Relaxed structures: Pbcn AlTaO4(010) on P63/mmc AgCoO2(0001)

2 cells of AlTaO4(010) on 6 of AgCoO2(0001), with [001] along [1-100]; the film is strained by +4.1% and −4.1% in the plane and +0.4% along its normal. The learned potential PET-MAD placed the film on the substrate, for up to three pairs of terminations. DFT then relaxed up to 6 Å on each side of the interface, with the rest of the substrate held and the rest of the film rigid, and the same atoms of each slab alone.

The interface (24 Ag, 16 Al, 24 Co, 112 O and 16 Ta atoms), relaxed in r2SCAN+rVV10:
192
Lattice="0 4.9414 0 -8.5588 0 0 0 0 60.48" pbc="T T F"
Ag -7.125 0.669 6.643
Ag -4.272 0.669 6.643
Ag -1.419 0.669 6.643
O -5.706 1.622 8.326
O -2.853 1.622 8.326
O 0 1.622 8.326
O -7.132 4.153 8.368
O -4.279 4.153 8.368
O -1.426 4.153 8.368
Co -5.707 0.002 9.322
Co -2.854 0.002 9.322
Co -0.002 0.002 9.322
Co -7.134 2.477 9.268
Co -4.281 2.477 9.268
Co -1.428 2.477 9.268
O -7.134 0.843 10.246
O -4.281 0.843 10.246
O -1.428 0.843 10.246
O -5.707 3.282 10.229
O -2.854 3.282 10.229
O -0.001 3.282 10.229
Ag -7.132 0.824 12.339
Ag -4.279 0.824 12.339
Ag -1.427 0.824 12.339
Ag -5.706 3.294 12.339
Ag -2.853 3.294 12.339
Ag 0 3.294 12.339
O -7.132 0.824 14.44
O -4.279 0.824 14.44
O -1.427 0.824 14.44
O -5.706 3.294 14.44
O -2.853 3.294 14.44
O 0 3.294 14.44
Co -5.706 0 15.399
Co -2.853 0 15.399
Co 0 0 15.399
Co -7.132 2.471 15.399
Co -4.279 2.471 15.399
Co -1.427 2.471 15.399
O -5.706 1.647 16.358
O -2.853 1.647 16.358
O 0 1.647 16.358
O -7.132 4.118 16.358
O -4.279 4.118 16.358
O -1.427 4.118 16.358
Ag -5.706 1.647 18.46
Ag -2.853 1.647 18.46
Ag 0 1.647 18.46
Ag -7.132 4.118 18.46
Ag -4.279 4.118 18.46
Ag -1.427 4.118 18.46
O -5.706 1.647 20.561
O -2.853 1.647 20.561
O 0 1.647 20.561
O -7.132 4.118 20.561
O -4.279 4.118 20.561
O -1.427 4.118 20.561
Co -5.706 0 21.52
Co -2.853 0 21.52
Co 0 0 21.52
Co -7.132 2.471 21.52
Co -4.279 2.471 21.52
Co -1.427 2.471 21.52
O -7.132 0.824 22.479
O -4.279 0.824 22.479
O -1.427 0.824 22.479
O -5.706 3.294 22.479
O -2.853 3.294 22.479
O 0 3.294 22.479
Ag -7.132 0.824 24.581
Ag -4.279 0.824 24.581
Ag -1.427 0.824 24.581
Ag -5.706 3.294 24.581
Ag -2.853 3.294 24.581
Ag 0 3.294 24.581
O -7.116 0.816 26.686
O -4.274 0.814 26.693
O -1.434 0.824 26.688
O -8.555 3.298 26.682
O -5.705 3.315 26.684
O -2.841 3.32 26.686
Co -7.116 2.488 27.63
Co -4.277 2.484 27.62
Co -1.426 2.488 27.629
Co -8.547 4.929 27.634
Co -5.699 4.937 27.677
Co -2.856 4.937 27.676
O -8.548 1.651 28.539
O -5.691 1.684 28.583
O -2.856 1.687 28.582
O -7.125 4.115 28.618
O -4.274 4.086 28.629
O -1.43 4.124 28.646
Ag -2.74 2.885 30.321
Ag -0.229 0.939 30.405
Ag -5.897 2.795 30.402
O -0.407 0.54 32.449
O -4.721 0.556 32.402
O -6.76 3.435 32.368
O -2.496 3.462 32.423
Al -7.855 2.013 32.643
Al -3.637 1.991 32.601
Ta -5.723 4.486 33.595
Ta -1.475 4.466 33.662
O -6.918 1.125 33.898
O -2.655 1.136 33.87
O -4.556 2.881 33.884
O -0.265 2.877 33.884
O -4.76 0.368 35.302
O -0.485 0.374 35.312
O -6.721 3.626 35.313
O -2.438 3.634 35.31
Ta -7.868 2.014 35.538
Ta -3.608 1.99 35.522
Al -5.74 4.468 36.683
Al -1.457 4.475 36.695
O -6.736 1.14 36.783
O -2.463 1.146 36.779
O -4.737 2.857 36.777
O -0.462 2.86 36.785
O -4.729 0.388 38.079
O -0.45 0.388 38.079
Al -5.739 2 38.142
Al -1.46 2 38.142
O -6.748 3.613 38.08
O -2.469 3.613 38.08
Ta -7.879 4.47 39.359
Ta -3.599 4.47 39.359
O -6.724 1.171 39.532
O -2.445 1.171 39.532
O -4.754 2.828 39.532
O -0.475 2.828 39.532
O -4.585 0.358 40.979
O -0.306 0.358 40.979
O -6.896 3.642 40.979
O -2.617 3.642 40.979
Ta -5.743 1.997 41.152
Ta -1.463 1.997 41.152
O -6.869 1.139 42.433
O -2.59 1.139 42.433
O -4.609 2.855 42.429
O -0.33 2.855 42.429
Al -7.88 4.47 42.368
Al -3.601 4.47 42.368
O -4.609 0.385 43.735
O -0.329 0.385 43.735
O -6.87 3.611 43.732
O -2.591 3.611 43.732
Al -7.88 1.999 43.796
Al -3.601 1.999 43.796
Ta -5.742 4.47 45.012
Ta -1.463 4.47 45.012
O -6.894 1.172 45.186
O -2.615 1.172 45.186
O -4.585 2.829 45.186
O -0.306 2.829 45.186
O -4.753 0.357 46.633
O -0.474 0.357 46.633
O -6.723 3.642 46.633
O -2.443 3.642 46.633
Ta -7.878 2.001 46.806
Ta -3.599 2.001 46.806
Al -5.738 4.47 48.022
Al -1.458 4.47 48.022
O -6.749 1.142 48.085
O -2.47 1.142 48.085
O -4.728 2.859 48.087
O -0.449 2.859 48.087
O -4.74 0.39 49.382
O -0.46 0.39 49.382
O -6.739 3.612 49.382
O -2.459 3.612 49.382
Al -5.74 2 49.494
Al -1.46 2 49.494
Ta -7.881 4.467 50.608
Ta -3.601 4.467 50.608
O -6.71 1.141 50.88
O -2.431 1.141 50.88
O -4.769 2.861 50.876
O -0.49 2.861 50.876
O -4.551 0.441 52.272
O -0.272 0.441 52.272
O -6.933 3.557 52.271
O -2.654 3.557 52.271
Ta -5.746 1.994 52.612
Ta -1.467 1.994 52.612
Al -7.883 4.466 53.453
Al -3.604 4.466 53.453
O -6.759 0.9 53.803
O -2.48 0.9 53.803
O -4.728 3.09 53.8
O -0.449 3.09 53.8

The strained slab of Pbcn AlTaO4(010) alone (16 Al, 64 O and 16 Ta atoms), relaxed in r2SCAN+rVV10:
96
Lattice="0 4.9414 0 -8.5588 0 0 0 0 34.56" pbc="T T F"
O -4.711 0.626 6.567
O -0.431 0.625 6.567
O -6.751 3.373 6.566
O -2.471 3.373 6.566
Al -7.871 1.999 6.917
Al -3.591 1.999 6.917
Ta -5.731 4.47 7.749
Ta -1.452 4.47 7.749
O -6.919 1.092 8.105
O -2.639 1.092 8.105
O -4.542 2.909 8.105
O -0.262 2.909 8.104
O -4.758 0.385 9.486
O -0.479 0.385 9.486
O -6.701 3.616 9.486
O -2.422 3.616 9.486
Ta -7.87 2 9.756
Ta -3.591 2 9.756
Al -5.729 4.472 10.864
Al -1.45 4.472 10.864
O -6.729 1.138 10.988
O -2.45 1.138 10.988
O -4.73 2.864 10.988
O -0.451 2.864 10.988
O -4.72 0.389 12.277
O -0.441 0.389 12.277
Al -5.73 2.001 12.34
Al -1.45 2.001 12.34
O -6.739 3.613 12.277
O -2.46 3.613 12.277
Ta -7.87 4.47 13.556
Ta -3.59 4.47 13.556
O -6.715 1.171 13.729
O -2.436 1.171 13.729
O -4.745 2.828 13.729
O -0.466 2.828 13.729
O -4.576 0.359 15.176
O -0.297 0.359 15.176
O -6.887 3.642 15.177
O -2.608 3.642 15.177
Ta -5.734 1.998 15.35
Ta -1.454 1.998 15.35
O -6.86 1.14 16.631
O -2.58 1.14 16.631
O -4.6 2.856 16.627
O -0.321 2.856 16.627
Al -7.871 4.471 16.566
Al -3.592 4.471 16.566
O -4.6 0.386 17.932
O -0.32 0.386 17.932
O -6.861 3.612 17.93
O -2.582 3.612 17.93
Al -7.871 1.999 17.994
Al -3.591 1.999 17.994
Ta -5.733 4.471 19.21
Ta -1.453 4.471 19.21
O -6.885 1.173 19.383
O -2.606 1.173 19.383
O -4.576 2.829 19.384
O -0.297 2.829 19.384
O -4.744 0.357 20.83
O -0.465 0.357 20.83
O -6.713 3.643 20.83
O -2.434 3.643 20.83
Ta -7.869 2.002 21.003
Ta -3.59 2.002 21.003
Al -5.729 4.471 22.22
Al -1.449 4.471 22.22
O -6.74 1.143 22.283
O -2.461 1.143 22.283
O -4.719 2.86 22.285
O -0.44 2.86 22.285
O -4.73 0.391 23.58
O -0.451 0.391 23.58
O -6.729 3.612 23.579
O -2.45 3.612 23.579
Al -5.731 2 23.691
Al -1.451 2 23.691
Ta -7.872 4.467 24.805
Ta -3.592 4.467 24.805
O -6.701 1.142 25.077
O -2.421 1.142 25.077
O -4.76 2.861 25.074
O -0.481 2.861 25.074
O -4.542 0.442 26.47
O -0.263 0.442 26.47
O -6.924 3.558 26.468
O -2.644 3.558 26.468
Ta -5.737 1.994 26.81
Ta -1.457 1.994 26.81
Al -7.874 4.467 27.651
Al -3.595 4.467 27.651
O -6.75 0.901 28.001
O -2.471 0.901 28.001
O -4.719 3.09 27.997
O -0.44 3.09 27.997
